Relaxed structures from a DFT study of the gas-phase ligand exchange WOCl4 + SiH(CH3)3 → WH(O)Cl3 + SiCl(CH3)3

They can include metastable forms and fragments. Learned potentials proposed many of the starting structures.

The reactants' complex (3 C, 4 Cl, 10 H, 1 O, 1 Si and 1 W atoms, singlet), relaxed in ωB97X-D3(BJ):
20
pbc="F F F"
W -0.034 -0.264 2.755
Cl -0.021 -2.467 2.116
Cl 0.065 2.018 2.542
Cl 2.255 -0.301 2.688
Cl -2.197 -0.149 1.978
O -0.304 -0.414 4.39
C 1.75 0.106 -1.591
H 1.649 0.216 -2.683
H 2.302 -0.825 -1.391
H 2.351 0.949 -1.216
Si 0.073 0.073 -0.78
H 0.402 -0.076 0.68
C -0.845 1.677 -0.978
H -0.233 2.526 -0.639
H -1.096 1.836 -2.039
H -1.78 1.675 -0.399
C -0.928 -1.413 -1.276
H -1.177 -1.355 -2.348
H -1.867 -1.469 -0.706
H -0.365 -2.343 -1.104
